Relaxed surfaces of MnMoO4 (C2/m)

Miller indices refer to the conventional cell with roughly a = 10.6 Å, b = 9.6 Å, c = 7.2 Å, beta = 106.7°. A slab's termination, or an adsorbate's site, needn't be the most stable one. Unless it was free, the lattice is the bulk crystal's, which may come from another functional.

A (110) slab with CO added as an adsorbate (CMn16Mo16O65), relaxed in r2SCAN+U with the first 28 atoms held:
98
Lattice="8.9697 0 0 0.1161 11.1041 0 0 0 26.8992" pbc="T T F"
O 0.316 4.264 6.24
O 4.867 9.808 6.235
O 6.216 1.379 6.415
O 6.345 4.158 6.387
O 1.792 6.932 6.415
O 1.918 9.713 6.386
O 3.303 1.244 6.513
O 7.841 6.802 6.502
O 0.453 1.199 6.576
O 3.118 4.331 6.62
O 4.992 6.742 6.589
O 7.665 9.889 6.628
Mn 7.951 2.688 6.657
Mn 3.527 8.24 6.657
Mn 4.617 2.862 6.779
Mn 0.191 8.413 6.775
Mo 1.897 0.312 7.039
Mo 1.626 5.191 6.97
Mo 6.445 5.862 7.04
Mo 6.169 10.743 6.971
O 8.144 2.645 8.72
O 1.322 5.259 8.696
O 3.714 8.208 8.717
O 5.86 10.811 8.696
O 2.013 0.138 8.776
O 4.565 3.224 8.816
O 6.574 5.687 8.775
O 0.145 8.766 8.815
Mo 8.329 2.418 10.442
Mo 3.9 7.976 10.438
Mo 4.146 3.124 10.509
Mo 8.688 8.674 10.506
Mn 2.268 0.048 10.848
O 3.989 1.35 10.821
O 0.805 1.536 10.834
O 2.609 3.899 10.788
Mn 1.18 5.446 10.792
O 8.525 6.904 10.827
O 5.342 7.083 10.817
O 7.15 9.448 10.783
Mn 5.725 10.999 10.802
Mn 6.807 5.6 10.851
O 6.954 1.49 11.029
O 2.519 7.055 11.026
O 8.422 4.08 11.225
O 4.002 9.635 11.222
O 5.402 4.077 11.385
O 0.966 9.634 11.388
O 5.462 0.16 13.04
O 1.045 5.699 13.006
O 2.436 0.15 13.164
O 6.982 5.701 13.186
O 3.904 2.741 13.356
O 8.464 8.281 13.38
Mn 8.595 4.182 13.537
O 5.64 8.251 13.536
Mn 4.17 9.733 13.549
O 1.083 2.688 13.592
O 6.874 2.874 13.588
Mn 5.258 4.334 13.61
O 3.84 5.888 13.586
O 2.458 8.428 13.574
Mn 0.831 9.891 13.603
O 8.236 0.319 13.706
Mo 6.699 1.111 13.945
Mo 2.302 6.654 13.88
Mo 2.536 1.806 13.954
Mo 7.074 7.367 13.958
O 6.241 1.056 15.629
O 8.809 4.124 15.611
O 1.893 6.54 15.575
O 4.464 9.623 15.618
O 2.74 1.562 15.672
O 5.072 4.539 15.707
O 7.231 7.162 15.687
O 0.808 10.045 15.705
Mo 8.969 3.939 17.343
Mo 4.795 4.605 17.437
Mo 4.534 9.465 17.358
Mo 0.43 10.126 17.415
Mn 1.814 6.921 17.608
Mn 6.249 1.366 17.698
Mn 2.907 1.547 17.73
Mn 7.445 7.106 17.744
O 7.881 10.96 17.68
O 1.461 3.063 17.773
O 3.316 5.476 17.816
O 7.589 2.994 17.904
O 3.102 8.557 17.859
O 5.963 8.58 17.877
O 4.484 0.061 18.007
O 4.629 2.87 17.998
O 0.091 5.635 18.01
O 0.226 8.395 17.988
O 6.123 5.516 18.158
O 1.674 11.1 18.205
C 6.653 1.193 20.107
O 7.1 1.128 21.136

A (110) slab with CO added as an adsorbate (CMn16Mo16O65), relaxed in r2SCAN+U with the first 28 atoms held:
98
Lattice="8.9697 0 0 0.1161 11.1041 0 0 0 26.8992" pbc="T T F"
O 0.316 4.264 6.24
O 4.867 9.808 6.235
O 6.216 1.379 6.415
O 6.345 4.158 6.387
O 1.792 6.932 6.415
O 1.918 9.713 6.386
O 3.303 1.244 6.513
O 7.841 6.802 6.502
O 0.453 1.199 6.576
O 3.118 4.331 6.62
O 4.992 6.742 6.589
O 7.665 9.889 6.628
Mn 7.951 2.688 6.657
Mn 3.527 8.24 6.657
Mn 4.617 2.862 6.779
Mn 0.191 8.413 6.775
Mo 1.897 0.312 7.039
Mo 1.626 5.191 6.97
Mo 6.445 5.862 7.04
Mo 6.169 10.743 6.971
O 8.144 2.645 8.72
O 1.322 5.259 8.696
O 3.714 8.208 8.717
O 5.86 10.811 8.696
O 2.013 0.138 8.776
O 4.565 3.224 8.816
O 6.574 5.687 8.775
O 0.145 8.766 8.815
Mo 8.329 2.42 10.444
Mo 3.903 7.978 10.439
Mo 4.146 3.122 10.509
Mo 8.698 8.672 10.508
Mn 2.274 0.057 10.848
O 3.993 1.347 10.809
O 0.805 1.544 10.849
O 2.609 3.898 10.785
Mn 1.187 5.449 10.794
Mn 6.815 5.604 10.845
O 8.537 6.895 10.809
O 5.35 7.092 10.814
O 7.164 9.454 10.78
Mn 5.727 10.993 10.797
O 6.95 1.495 11.031
O 2.526 7.054 11.034
O 8.433 4.075 11.234
O 4.006 9.634 11.228
O 5.41 4.079 11.37
O 0.995 9.629 11.367
O 5.458 0.163 13.035
O 1.05 5.699 13.03
O 2.443 0.158 13.173
O 6.987 5.71 13.158
O 3.89 2.763 13.312
O 8.456 8.303 13.293
O 8.271 0.331 13.529
Mn 8.607 4.175 13.546
O 3.856 5.899 13.532
O 6.878 2.877 13.563
Mn 5.268 4.337 13.578
O 5.64 8.254 13.558
O 2.453 8.427 13.603
Mn 4.174 9.737 13.563
Mn 0.841 9.891 13.575
O 1.096 2.682 13.772
Mo 6.748 1.102 13.876
Mo 2.325 6.646 13.887
Mo 7.095 7.376 13.922
Mo 2.581 1.799 13.993
O 6.404 0.994 15.586
O 8.64 4.202 15.626
O 1.975 6.499 15.595
O 7.323 7.179 15.642
O 4.456 9.632 15.636
O 2.929 1.51 15.679
O 5.044 4.562 15.664
O 0.668 10.11 15.668
Mo 8.967 3.951 17.326
Mo 4.858 4.604 17.405
Mo 4.598 9.461 17.37
Mo 0.413 10.139 17.402
Mn 6.318 1.364 17.621
O 1.508 3.093 17.57
Mn 1.896 6.906 17.63
Mn 7.53 7.099 17.697
Mn 2.974 1.558 17.766
O 6.043 8.566 17.817
O 7.894 10.974 17.816
O 4.752 2.863 17.947
O 3.401 5.466 17.881
O 0.287 8.393 17.94
O 3.198 8.532 17.918
O 4.596 0.056 18.028
O 7.678 2.933 17.977
O 0.164 5.629 18.036
O 6.234 5.49 18.065
O 1.732 11.061 18.12
C 2.739 1.697 20.186
O 2.509 1.554 21.276

A (110) slab with CO added as an adsorbate (CMn16Mo16O65), relaxed in r2SCAN+U with the first 28 atoms held:
98
Lattice="8.9697 0 0 0.1161 11.1041 0 0 0 26.8992" pbc="T T F"
O 0.316 4.264 6.24
O 4.867 9.808 6.235
O 6.216 1.379 6.415
O 6.345 4.158 6.387
O 1.792 6.932 6.415
O 1.918 9.713 6.386
O 3.303 1.244 6.513
O 7.841 6.802 6.502
O 0.453 1.199 6.576
O 3.118 4.331 6.62
O 4.992 6.742 6.589
O 7.665 9.889 6.628
Mn 7.951 2.688 6.657
Mn 3.527 8.24 6.657
Mn 4.617 2.862 6.779
Mn 0.191 8.413 6.775
Mo 1.897 0.312 7.039
Mo 1.626 5.191 6.97
Mo 6.445 5.862 7.04
Mo 6.169 10.743 6.971
O 8.144 2.645 8.72
O 1.322 5.259 8.696
O 3.714 8.208 8.717
O 5.86 10.811 8.696
O 2.013 0.138 8.776
O 4.565 3.224 8.816
O 6.574 5.687 8.775
O 0.145 8.766 8.815
Mo 8.329 2.419 10.442
Mo 3.9 7.976 10.438
Mo 4.145 3.124 10.509
Mo 8.687 8.675 10.506
Mn 2.267 0.048 10.848
O 3.988 1.351 10.823
O 0.805 1.537 10.834
O 2.609 3.899 10.789
Mn 1.179 5.446 10.792
O 8.525 6.904 10.828
O 5.341 7.082 10.818
O 7.15 9.448 10.782
Mn 5.725 10.999 10.803
Mn 6.807 5.6 10.852
O 6.955 1.49 11.029
O 2.517 7.056 11.026
O 8.421 4.081 11.224
O 4.001 9.635 11.223
O 5.401 4.076 11.387
O 0.965 9.635 11.389
O 5.464 0.159 13.039
O 1.044 5.699 13.007
O 2.436 0.149 13.168
O 6.983 5.701 13.187
O 3.905 2.739 13.366
O 8.462 8.282 13.382
Mn 8.595 4.181 13.539
O 5.639 8.25 13.538
Mn 4.17 9.733 13.549
O 1.083 2.689 13.587
O 6.875 2.874 13.588
Mn 5.257 4.334 13.612
O 3.838 5.887 13.588
O 2.457 8.427 13.574
Mn 0.83 9.89 13.604
O 8.236 0.32 13.71
Mo 6.699 1.112 13.946
Mo 2.301 6.653 13.882
Mo 2.533 1.806 13.957
Mo 7.074 7.366 13.959
O 6.237 1.056 15.629
O 8.814 4.12 15.614
O 1.891 6.54 15.577
O 4.459 9.622 15.618
O 2.728 1.564 15.676
O 5.074 4.54 15.709
O 7.23 7.161 15.689
O 0.804 10.04 15.707
Mo 8.967 3.938 17.347
Mo 4.793 4.604 17.439
Mo 4.528 9.464 17.358
Mo 0.424 10.124 17.416
Mn 1.811 6.919 17.61
Mn 6.246 1.364 17.699
Mn 2.901 1.546 17.733
Mn 7.441 7.105 17.746
O 7.875 10.959 17.677
O 1.456 3.061 17.785
O 3.313 5.475 17.815
O 7.583 2.995 17.904
O 3.098 8.556 17.86
O 5.958 8.579 17.877
O 4.478 0.06 18.007
O 4.626 2.869 17.999
O 0.088 5.634 18.012
O 0.22 8.394 17.992
O 6.119 5.516 18.162
O 1.668 11.098 18.206
C 6.629 1.224 20.112
O 7.044 1.211 21.156
